Relaxed structures from a DFT study of HCl adsorbed on fluorinated monoclinic HfO2(001), with 7.6 bridging F per nm²

They can include metastable forms and reference structures, such as a clean host or a free molecule. Learned potentials proposed many of the starting structures, and made any amorphous part.

A slab (ClF16HHf32O56), relaxed in r2SCAN+rVV10 with the first 28 atoms held:
106
Lattice="10.179 0 0 0 10.3684 0 0 0 27" pbc="T T F"
F 4.031 1.17 5
F 9.121 1.17 5
F 4.032 6.354 5
F 9.121 6.354 5
O 4.256 3.743 5.235
O 9.346 3.743 5.235
O 4.256 8.927 5.235
O 9.346 8.927 5.235
F 1.398 0.967 5.609
F 6.487 0.967 5.609
F 1.398 6.151 5.609
F 6.488 6.151 5.609
Hf 3.034 4.912 6.149
Hf 8.123 4.912 6.149
Hf 3.034 10.096 6.149
Hf 8.123 10.096 6.149
Hf 0.001 2.387 6.374
Hf 5.09 2.387 6.374
Hf 0.001 7.572 6.374
Hf 5.09 7.572 6.374
O 1.676 3.53 6.748
O 6.765 3.53 6.748
O 1.676 8.714 6.748
O 6.765 8.714 6.748
O 3.606 1.24 7.465
O 8.695 1.24 7.466
O 3.606 6.424 7.466
O 8.695 6.424 7.465
O 4.038 3.888 7.765
O 9.127 3.888 7.766
O 4.041 9.074 7.773
O 9.123 9.072 7.775
O 0.852 1.596 8.262
O 5.942 1.597 8.271
O 0.854 6.782 8.261
O 5.941 6.785 8.262
Hf 2.461 2.77 8.659
Hf 7.551 2.776 8.663
Hf 2.462 7.958 8.663
Hf 7.543 7.965 8.675
Hf 4.723 0.218 9.128
Hf 9.796 0.225 9.112
Hf 4.708 5.408 9.104
Hf 9.79 5.414 9.11
O 1.261 4.212 9.446
O 6.357 4.217 9.444
O 1.276 9.409 9.441
O 6.37 9.405 9.475
O 3.139 6.503 10.048
O 3.139 1.324 10.068
O 8.228 1.322 10.06
O 8.224 6.515 10.057
O 3.609 3.845 10.328
O 8.698 3.842 10.332
O 3.62 9.025 10.346
O 8.716 9.041 10.367
O 0.398 0.948 10.948
O 0.387 6.135 10.943
O 5.492 6.139 10.939
O 5.475 0.936 10.984
Hf 7.144 4.944 11.28
Hf 2.047 4.96 11.261
Hf 2.044 10.123 11.279
Hf 7.173 10.144 11.347
Hf 4.273 2.397 11.725
Hf 9.344 2.371 11.731
Hf 4.325 7.582 11.729
Hf 9.384 7.6 11.748
O 0.8 3.574 12.13
O 5.878 3.573 12.109
O 0.88 8.69 12.091
O 5.938 8.746 12.141
O 7.772 1.329 12.647
O 2.74 6.464 12.623
O 7.802 6.479 12.639
O 2.675 1.277 12.685
O 3.131 3.937 12.891
O 8.234 3.948 12.898
O 3.197 9.118 12.922
O 8.294 9.146 12.99
O 10.129 1.665 13.619
O 0.003 6.784 13.637
O 4.978 1.69 13.67
O 5.078 6.844 13.657
Hf 1.596 2.814 13.933
Hf 6.73 2.763 13.989
Hf 1.683 7.896 13.994
Hf 6.802 7.958 14.018
Hf 3.749 0.199 14.231
Hf 3.742 5.43 14.24
Hf 8.797 5.431 14.25
Hf 8.838 0.317 14.535
F 0.325 9.274 14.666
F 5.378 9.414 14.74
F 0.297 4.227 14.752
F 5.38 4.229 14.772
O 2.401 1.334 15.245
O 7.335 1.355 15.158
O 2.51 6.56 15.179
O 7.576 6.576 15.18
F 2.752 3.892 15.328
F 7.859 3.923 15.357
F 2.766 9.159 15.393
F 7.799 9.119 15.454
H 1.733 0.994 15.896
Cl 9.979 0.962 16.64

A slab (ClF16HHf32O56), relaxed in r2SCAN+rVV10 with the first 28 atoms held:
106
Lattice="10.179 0 0 0 10.3684 0 0 0 27" pbc="T T F"
F 4.031 1.17 5
F 9.121 1.17 5
F 4.032 6.354 5
F 9.121 6.354 5
O 4.256 3.743 5.235
O 9.346 3.743 5.235
O 4.256 8.927 5.235
O 9.346 8.927 5.235
F 1.398 0.967 5.609
F 6.487 0.967 5.609
F 1.398 6.151 5.609
F 6.488 6.151 5.609
Hf 3.034 4.912 6.149
Hf 8.123 4.912 6.149
Hf 3.034 10.096 6.149
Hf 8.123 10.096 6.149
Hf 0.001 2.387 6.374
Hf 5.09 2.387 6.374
Hf 0.001 7.572 6.374
Hf 5.09 7.572 6.374
O 1.676 3.53 6.748
O 6.765 3.53 6.748
O 1.676 8.714 6.748
O 6.765 8.714 6.748
O 3.606 1.24 7.465
O 8.695 1.24 7.466
O 3.606 6.424 7.466
O 8.695 6.424 7.465
O 4.038 3.886 7.765
O 9.126 3.889 7.767
O 4.033 9.073 7.776
O 9.132 9.073 7.769
O 0.859 1.594 8.264
O 5.939 1.596 8.263
O 0.851 6.785 8.261
O 5.946 6.78 8.259
Hf 2.464 2.775 8.668
Hf 7.548 2.771 8.657
Hf 2.452 7.966 8.671
Hf 7.553 7.957 8.662
Hf 4.705 0.226 9.118
Hf 9.815 0.22 9.12
Hf 4.709 5.41 9.107
Hf 9.789 5.414 9.108
O 1.266 4.218 9.441
O 6.353 4.211 9.447
O 6.361 9.405 9.436
O 1.281 9.404 9.479
O 3.132 1.324 10.09
O 8.237 1.325 10.053
O 3.136 6.512 10.051
O 8.227 6.51 10.053
O 3.615 3.84 10.33
O 8.694 3.85 10.337
O 8.715 9.028 10.337
O 3.619 9.039 10.367
O 5.487 0.945 10.947
O 0.407 6.149 10.933
O 5.476 6.13 10.944
O 0.403 0.954 10.964
Hf 7.121 4.934 11.287
Hf 2.067 4.969 11.254
Hf 2.075 10.143 11.345
Hf 7.141 10.113 11.277
Hf 9.342 2.386 11.71
Hf 4.296 7.595 11.743
Hf 9.4 7.585 11.732
Hf 4.288 2.376 11.752
O 0.785 3.598 12.102
O 5.89 3.561 12.133
O 0.851 8.742 12.137
O 5.946 8.706 12.092
O 7.779 1.264 12.629
O 2.715 6.48 12.636
O 7.819 6.45 12.627
O 2.681 1.311 12.75
O 8.229 3.909 12.928
O 3.14 3.958 12.882
O 8.268 9.102 12.906
O 3.208 9.14 12.984
O 5.056 1.63 13.619
O 10.13 1.673 13.603
O 5.092 6.789 13.636
O 10.165 6.836 13.655
Hf 1.599 2.835 13.89
Hf 6.743 2.754 14.044
Hf 6.785 7.921 13.988
Hf 1.69 7.955 14.02
Hf 8.815 0.253 14.24
Hf 3.728 5.436 14.247
Hf 8.804 5.441 14.247
Hf 3.804 0.274 14.471
F 5.37 9.284 14.663
F 0.28 9.403 14.749
F 0.281 4.229 14.757
F 5.351 4.19 14.777
O 7.64 1.442 15.173
O 2.499 6.574 15.177
O 7.599 6.602 15.182
O 2.174 1.373 15.25
F 2.732 3.885 15.326
F 7.815 3.999 15.391
F 2.682 9.149 15.434
F 7.806 9.177 15.358
H 2.409 1.597 16.163
Cl 4.668 0.973 16.639

A slab (ClF16HHf32O56), relaxed in r2SCAN+rVV10 with the first 28 atoms held:
106
Lattice="10.179 0 0 0 10.3684 0 0 0 27" pbc="T T F"
F 4.031 1.17 5
F 9.121 1.17 5
F 4.032 6.354 5
F 9.121 6.354 5
O 4.256 3.743 5.235
O 9.346 3.743 5.235
O 4.256 8.927 5.235
O 9.346 8.927 5.235
F 1.398 0.967 5.609
F 6.487 0.967 5.609
F 1.398 6.151 5.609
F 6.488 6.151 5.609
Hf 3.034 4.912 6.149
Hf 8.123 4.912 6.149
Hf 3.034 10.096 6.149
Hf 8.123 10.096 6.149
Hf 0.001 2.387 6.374
Hf 5.09 2.387 6.374
Hf 0.001 7.572 6.374
Hf 5.09 7.572 6.374
O 1.676 3.53 6.748
O 6.765 3.53 6.748
O 1.676 8.714 6.748
O 6.765 8.714 6.748
O 3.606 1.24 7.465
O 8.695 1.24 7.466
O 3.606 6.424 7.466
O 8.695 6.424 7.465
O 4.037 3.889 7.767
O 9.127 3.886 7.765
O 4.043 9.073 7.769
O 9.122 9.073 7.776
O 0.849 1.596 8.264
O 5.948 1.594 8.264
O 0.856 6.78 8.259
O 5.94 6.785 8.261
Hf 2.459 2.771 8.657
Hf 7.553 2.775 8.667
Hf 2.463 7.957 8.662
Hf 7.541 7.966 8.67
Hf 4.726 0.22 9.119
Hf 9.794 0.226 9.118
Hf 4.7 5.413 9.108
Hf 9.798 5.41 9.106
O 1.264 4.211 9.447
O 6.355 4.218 9.441
O 1.271 9.406 9.436
O 6.371 9.404 9.479
O 3.147 1.324 10.052
O 8.221 1.324 10.09
O 3.137 6.509 10.053
O 8.226 6.512 10.051
O 3.603 3.85 10.336
O 8.704 3.839 10.33
O 3.625 9.028 10.337
O 8.708 9.039 10.366
O 0.397 0.945 10.948
O 0.385 6.129 10.945
O 5.496 6.149 10.933
O 5.492 0.953 10.964
Hf 2.031 4.934 11.286
Hf 7.156 4.968 11.254
Hf 2.05 10.113 11.277
Hf 7.164 10.142 11.344
Hf 4.252 2.385 11.709
Hf 4.309 7.585 11.731
Hf 9.385 7.594 11.743
Hf 9.377 2.376 11.752
O 0.8 3.56 12.133
O 5.874 3.598 12.102
O 0.856 8.705 12.091
O 5.939 8.741 12.137
O 2.688 1.264 12.628
O 2.728 6.451 12.627
O 7.803 6.48 12.635
O 7.769 1.311 12.749
O 3.138 3.909 12.927
O 8.228 3.958 12.881
O 3.178 9.102 12.906
O 8.297 9.14 12.983
O 10.143 1.631 13.622
O 5.038 1.673 13.603
O 0.001 6.79 13.637
O 5.074 6.836 13.654
Hf 6.687 2.835 13.889
Hf 1.653 2.755 14.044
Hf 1.694 7.921 13.988
Hf 6.778 7.954 14.019
Hf 3.724 0.253 14.24
Hf 3.713 5.441 14.247
Hf 8.816 5.436 14.247
Hf 8.891 0.274 14.47
F 0.281 9.288 14.661
F 5.368 9.403 14.748
F 0.262 4.191 14.777
F 5.371 4.23 14.757
O 2.549 1.441 15.173
O 7.256 1.37 15.249
O 2.508 6.602 15.181
O 7.585 6.572 15.177
F 7.822 3.882 15.325
F 2.725 3.998 15.391
F 7.77 9.147 15.433
F 2.715 9.176 15.358
H 7.489 1.592 16.163
Cl 9.748 0.97 16.641

A slab (ClF16HHf32O56), relaxed in r2SCAN+rVV10 with the first 28 atoms held:
106
Lattice="10.179 0 0 0 10.3684 0 0 0 27" pbc="T T F"
F 4.031 1.17 5
F 9.121 1.17 5
F 4.032 6.354 5
F 9.121 6.354 5
O 4.256 3.743 5.235
O 9.346 3.743 5.235
O 4.256 8.927 5.235
O 9.346 8.927 5.235
F 1.398 0.967 5.609
F 6.487 0.967 5.609
F 1.398 6.151 5.609
F 6.488 6.151 5.609
Hf 3.034 4.912 6.149
Hf 8.123 4.912 6.149
Hf 3.034 10.096 6.149
Hf 8.123 10.096 6.149
Hf 0.001 2.387 6.374
Hf 5.09 2.387 6.374
Hf 0.001 7.572 6.374
Hf 5.09 7.572 6.374
O 1.676 3.53 6.748
O 6.765 3.53 6.748
O 1.676 8.714 6.748
O 6.765 8.714 6.748
O 3.606 1.24 7.465
O 8.695 1.24 7.466
O 3.606 6.424 7.466
O 8.695 6.424 7.465
O 4.041 3.89 7.773
O 9.123 3.888 7.776
O 4.038 9.072 7.764
O 9.127 9.072 7.765
O 0.854 1.597 8.261
O 5.941 1.601 8.261
O 0.852 6.78 8.262
O 5.942 6.782 8.271
Hf 2.462 2.774 8.662
Hf 7.543 2.781 8.675
Hf 2.461 7.954 8.66
Hf 7.552 7.96 8.663
Hf 4.708 0.224 9.104
Hf 9.79 0.23 9.11
Hf 4.723 5.403 9.129
Hf 9.796 5.409 9.111
O 1.276 4.225 9.441
O 1.261 9.396 9.445
O 6.357 9.401 9.444
O 6.37 4.22 9.475
O 3.139 1.319 10.047
O 8.224 1.33 10.057
O 3.139 6.508 10.069
O 8.228 6.506 10.059
O 3.62 3.84 10.346
O 3.609 9.029 10.327
O 8.698 9.026 10.332
O 8.716 3.856 10.367
O 0.387 0.951 10.943
O 5.492 0.955 10.939
O 0.398 6.132 10.948
O 5.475 6.12 10.984
Hf 2.044 4.939 11.28
Hf 7.173 4.96 11.347
Hf 2.047 10.144 11.261
Hf 7.144 10.128 11.28
Hf 4.325 2.398 11.729
Hf 9.383 2.415 11.748
Hf 4.273 7.582 11.725
Hf 9.345 7.555 11.731
O 0.879 3.506 12.091
O 5.938 3.562 12.141
O 0.8 8.758 12.13
O 5.878 8.757 12.109
O 2.74 1.28 12.623
O 7.802 1.295 12.639
O 7.773 6.513 12.647
O 2.674 6.461 12.685
O 3.197 3.934 12.922
O 3.131 9.121 12.89
O 8.234 9.132 12.898
O 8.293 3.962 12.99
O 0.003 1.599 13.637
O 10.129 6.848 13.619
O 5.078 1.66 13.657
O 4.977 6.874 13.671
Hf 1.596 7.998 13.933
Hf 1.682 2.712 13.994
Hf 6.801 2.774 14.018
Hf 6.729 7.947 13.99
Hf 3.742 0.246 14.239
Hf 3.749 5.384 14.231
Hf 8.797 0.246 14.25
Hf 8.837 5.5 14.534
F 0.323 4.087 14.667
F 5.377 4.23 14.74
F 0.297 9.411 14.753
F 5.381 9.414 14.772
O 2.51 1.376 15.179
O 7.576 1.392 15.18
O 2.402 6.519 15.247
O 7.335 6.538 15.158
F 2.753 9.076 15.327
F 2.764 3.974 15.393
F 7.859 9.107 15.357
F 7.798 3.935 15.455
H 1.73 6.181 15.894
Cl 9.979 6.147 16.639

A slab (ClF16HHf32O56), relaxed in r2SCAN+rVV10 with the first 28 atoms held:
106
Lattice="10.179 0 0 0 10.3684 0 0 0 27" pbc="T T F"
F 4.031 1.17 5
F 9.121 1.17 5
F 4.032 6.354 5
F 9.121 6.354 5
O 4.256 3.743 5.235
O 9.346 3.743 5.235
O 4.256 8.927 5.235
O 9.346 8.927 5.235
F 1.398 0.967 5.609
F 6.487 0.967 5.609
F 1.398 6.151 5.609
F 6.488 6.151 5.609
Hf 3.034 4.912 6.149
Hf 8.123 4.912 6.149
Hf 3.034 10.096 6.149
Hf 8.123 10.096 6.149
Hf 0.001 2.387 6.374
Hf 5.09 2.387 6.374
Hf 0.001 7.572 6.374
Hf 5.09 7.572 6.374
O 1.676 3.53 6.748
O 6.765 3.53 6.748
O 1.676 8.714 6.748
O 6.765 8.714 6.748
O 3.606 1.24 7.465
O 8.695 1.24 7.466
O 3.606 6.424 7.466
O 8.695 6.424 7.465
O 4.038 3.888 7.765
O 9.128 3.888 7.764
O 4.034 9.072 7.775
O 9.13 9.074 7.772
O 0.852 1.597 8.271
O 5.942 1.596 8.262
O 0.852 6.785 8.262
O 5.944 6.782 8.261
Hf 2.462 2.776 8.663
Hf 7.551 2.77 8.659
Hf 2.453 7.966 8.675
Hf 7.551 7.958 8.663
Hf 4.707 0.225 9.111
Hf 9.812 0.219 9.128
Hf 4.7 5.414 9.11
Hf 9.798 5.408 9.103
O 1.268 4.217 9.444
O 6.351 4.212 9.445
O 6.365 9.409 9.441
O 1.28 9.405 9.475
O 8.229 6.503 10.047
O 3.139 1.322 10.059
O 8.229 1.324 10.068
O 3.135 6.515 10.057
O 3.609 3.842 10.332
O 8.698 3.845 10.327
O 8.709 9.025 10.346
O 3.627 9.041 10.367
O 5.488 0.948 10.948
O 0.403 6.139 10.939
O 5.477 6.136 10.943
O 0.386 0.936 10.984
Hf 2.054 4.944 11.28
Hf 7.136 4.96 11.26
Hf 2.084 10.144 11.347
Hf 7.134 10.123 11.28
Hf 4.255 2.371 11.731
Hf 9.363 2.398 11.725
Hf 4.294 7.6 11.748
Hf 9.415 7.582 11.728
O 0.788 3.573 12.108
O 5.889 3.574 12.13
O 0.849 8.746 12.14
O 5.969 8.69 12.091
O 2.683 1.329 12.646
O 2.712 6.479 12.638
O 7.83 6.464 12.623
O 7.764 1.278 12.684
O 3.144 3.948 12.897
O 8.22 3.937 12.89
O 8.286 9.119 12.922
O 3.204 9.147 12.989
O 5.039 1.664 13.618
O 5.092 6.784 13.636
O 10.066 1.69 13.67
O 10.167 6.845 13.657
Hf 6.685 2.814 13.933
Hf 1.64 2.763 13.989
Hf 6.772 7.896 13.994
Hf 1.712 7.958 14.018
Hf 8.838 0.2 14.232
Hf 8.832 5.43 14.239
Hf 3.707 5.431 14.25
Hf 3.748 0.316 14.535
F 5.413 9.271 14.667
F 0.288 9.415 14.74
F 0.292 4.23 14.771
F 5.387 4.227 14.752
O 7.489 1.334 15.245
O 2.246 1.355 15.157
O 2.486 6.576 15.18
O 7.599 6.56 15.178
F 7.843 3.891 15.327
F 2.77 3.923 15.357
F 7.855 9.158 15.393
F 2.709 9.12 15.454
H 6.818 0.997 15.895
Cl 4.889 0.963 16.64

A slab (ClF16HHf32O56), relaxed in r2SCAN+rVV10 with the first 28 atoms held:
106
Lattice="10.179 0 0 0 10.3684 0 0 0 27" pbc="T T F"
F 4.031 1.17 5
F 9.121 1.17 5
F 4.032 6.354 5
F 9.121 6.354 5
O 4.256 3.743 5.235
O 9.346 3.743 5.235
O 4.256 8.927 5.235
O 9.346 8.927 5.235
F 1.398 0.967 5.609
F 6.487 0.967 5.609
F 1.398 6.151 5.609
F 6.488 6.151 5.609
Hf 3.034 4.912 6.149
Hf 8.123 4.912 6.149
Hf 3.034 10.096 6.149
Hf 8.123 10.096 6.149
Hf 0.001 2.387 6.374
Hf 5.09 2.387 6.374
Hf 0.001 7.572 6.374
Hf 5.09 7.572 6.374
O 1.676 3.53 6.748
O 6.765 3.53 6.748
O 1.676 8.714 6.748
O 6.765 8.714 6.748
O 3.606 1.24 7.465
O 8.695 1.24 7.466
O 3.606 6.424 7.466
O 8.695 6.424 7.465
O 4.033 3.889 7.776
O 9.132 3.889 7.769
O 4.038 9.071 7.765
O 9.126 9.073 7.767
O 0.851 1.6 8.26
O 5.946 1.595 8.259
O 0.859 6.778 8.264
O 5.939 6.78 8.264
Hf 2.452 2.782 8.67
Hf 7.553 2.773 8.662
Hf 2.464 7.959 8.667
Hf 7.548 7.955 8.657
Hf 4.709 0.226 9.106
Hf 9.789 0.229 9.108
Hf 4.704 5.41 9.118
Hf 9.815 5.404 9.119
O 6.36 4.221 9.436
O 1.265 9.402 9.44
O 6.353 9.395 9.447
O 1.281 4.219 9.479
O 3.136 1.327 10.05
O 8.227 1.325 10.053
O 3.132 6.508 10.09
O 8.236 6.508 10.052
O 8.715 3.844 10.337
O 3.615 9.023 10.33
O 8.693 9.034 10.336
O 3.618 3.854 10.366
O 5.475 0.945 10.945
O 0.406 0.965 10.933
O 5.486 6.128 10.948
O 0.403 6.137 10.964
Hf 7.14 4.928 11.277
Hf 2.074 4.958 11.344
Hf 7.12 10.118 11.286
Hf 2.066 10.153 11.253
Hf 4.295 2.41 11.743
Hf 9.399 2.4 11.731
Hf 9.341 7.569 11.709
Hf 4.287 7.56 11.751
O 5.945 3.521 12.091
O 0.85 3.556 12.136
O 5.889 8.744 12.134
O 0.785 8.782 12.102
O 2.714 1.296 12.635
O 7.818 1.266 12.627
O 7.777 6.448 12.629
O 2.68 6.495 12.749
O 8.267 3.918 12.906
O 3.138 9.142 12.881
O 8.227 9.093 12.927
O 3.207 3.956 12.983
O 5.09 1.606 13.637
O 5.054 6.815 13.621
O 10.128 6.858 13.603
O 10.164 1.651 13.654
Hf 1.598 8.019 13.889
Hf 6.784 2.737 13.987
Hf 1.689 2.769 14.019
Hf 6.743 7.938 14.044
Hf 3.727 0.251 14.246
Hf 8.803 0.256 14.247
Hf 8.814 5.437 14.24
Hf 3.801 5.458 14.47
F 5.37 4.104 14.662
F 0.28 4.219 14.748
F 0.282 9.415 14.757
F 5.352 9.376 14.777
O 2.496 1.386 15.176
O 7.597 1.417 15.181
O 2.165 6.553 15.248
O 7.638 6.625 15.173
F 2.734 9.065 15.325
F 2.682 3.962 15.433
F 7.805 3.992 15.358
F 7.815 9.182 15.391
H 2.397 6.775 16.163
Cl 4.658 6.156 16.639

A slab (ClF16HHf32O56), relaxed in r2SCAN+rVV10 with the first 28 atoms held:
106
Lattice="10.179 0 0 0 10.3684 0 0 0 27" pbc="T T F"
F 4.031 1.17 5
F 9.121 1.17 5
F 4.032 6.354 5
F 9.121 6.354 5
O 4.256 3.743 5.235
O 9.346 3.743 5.235
O 4.256 8.927 5.235
O 9.346 8.927 5.235
F 1.398 0.967 5.609
F 6.487 0.967 5.609
F 1.398 6.151 5.609
F 6.488 6.151 5.609
Hf 3.034 4.912 6.149
Hf 8.123 4.912 6.149
Hf 3.034 10.096 6.149
Hf 8.123 10.096 6.149
Hf 0.001 2.387 6.374
Hf 5.09 2.387 6.374
Hf 0.001 7.572 6.374
Hf 5.09 7.572 6.374
O 1.676 3.53 6.748
O 6.765 3.53 6.748
O 1.676 8.714 6.748
O 6.765 8.714 6.748
O 3.606 1.24 7.465
O 8.695 1.24 7.466
O 3.606 6.424 7.466
O 8.695 6.424 7.465
O 4.034 3.888 7.776
O 9.13 3.89 7.773
O 4.038 9.072 7.765
O 9.127 9.072 7.764
O 0.852 1.601 8.261
O 5.943 1.598 8.261
O 0.852 6.782 8.272
O 5.942 6.78 8.262
Hf 2.453 2.782 8.674
Hf 7.551 2.774 8.663
Hf 2.462 7.96 8.663
Hf 7.55 7.954 8.659
Hf 4.7 0.23 9.11
Hf 9.797 0.224 9.104
Hf 4.707 5.41 9.111
Hf 9.812 5.403 9.128
O 6.365 4.225 9.442
O 1.267 9.401 9.444
O 6.351 9.396 9.445
O 1.28 4.221 9.475
O 8.229 1.319 10.048
O 3.134 1.331 10.056
O 3.138 6.506 10.06
O 8.229 6.508 10.068
O 8.709 3.841 10.347
O 3.608 9.027 10.332
O 8.698 9.029 10.327
O 3.626 3.857 10.367
O 0.402 0.955 10.939
O 5.476 0.951 10.943
O 5.487 6.132 10.948
O 0.385 6.12 10.984
Hf 7.133 4.939 11.28
Hf 2.083 4.96 11.347
Hf 2.054 10.128 11.28
Hf 7.136 10.144 11.261
Hf 4.294 2.415 11.748
Hf 9.414 2.398 11.729
Hf 4.254 7.556 11.731
Hf 9.363 7.582 11.725
O 5.968 3.506 12.092
O 0.848 3.562 12.14
O 0.788 8.757 12.109
O 5.889 8.758 12.13
O 2.712 1.296 12.639
O 7.829 1.28 12.623
O 2.682 6.514 12.647
O 7.764 6.462 12.684
O 8.286 3.935 12.922
O 3.144 9.133 12.898
O 8.22 9.122 12.89
O 3.203 3.963 12.99
O 5.091 1.6 13.637
O 5.038 6.849 13.618
O 10.166 1.661 13.657
O 10.065 6.875 13.671
Hf 6.684 7.999 13.933
Hf 6.771 2.712 13.994
Hf 1.711 2.774 14.018
Hf 1.64 7.947 13.99
Hf 8.831 0.246 14.239
Hf 8.837 5.383 14.232
Hf 3.707 0.247 14.25
Hf 3.748 5.5 14.534
F 5.413 4.088 14.667
F 0.287 4.231 14.74
F 0.291 9.414 14.772
F 5.386 9.412 14.753
O 2.485 1.392 15.18
O 7.599 1.375 15.179
O 2.245 6.538 15.157
O 7.485 6.516 15.244
F 7.843 9.074 15.327
F 7.854 3.974 15.394
F 2.769 9.107 15.357
F 2.709 3.935 15.455
H 6.814 6.179 15.892
Cl 4.885 6.145 16.642
